Relaxed crystal structures

Mo2Ir (Cmcm), relaxed in r2SCAN+rVV10:
{"group": "Cmcm", "cell": {"a": 8.472, "b": 4.817, "c": 4.417}, "sites": [["Ir", "4c", 0, 0.3337, 0.25], ["Mo", "8g", 0.3343, 0.3251, 0.25]]}

Mo2Ir (Cmcm), relaxed in r2SCAN+rVV10:
{"group": "Cmcm", "cell": {"a": 2.799, "b": 14.58, "c": 4.425}, "sites": [["Ir", "4c", 0, 0.3925, 0.25], ["Mo", "4c", 0, 0.0575, 0.25], ["Mo", "4c", 0, 0.7367, 0.25]]}

IrTe2 (Pa-3), relaxed in r2SCAN+rVV10:
{"group": "Pa-3", "cell": {"a": 6.476}, "sites": [["Ir", "4a", 0, 0, 0], ["Te", "8c", 0.3661, 0.3661, 0.3661]]}
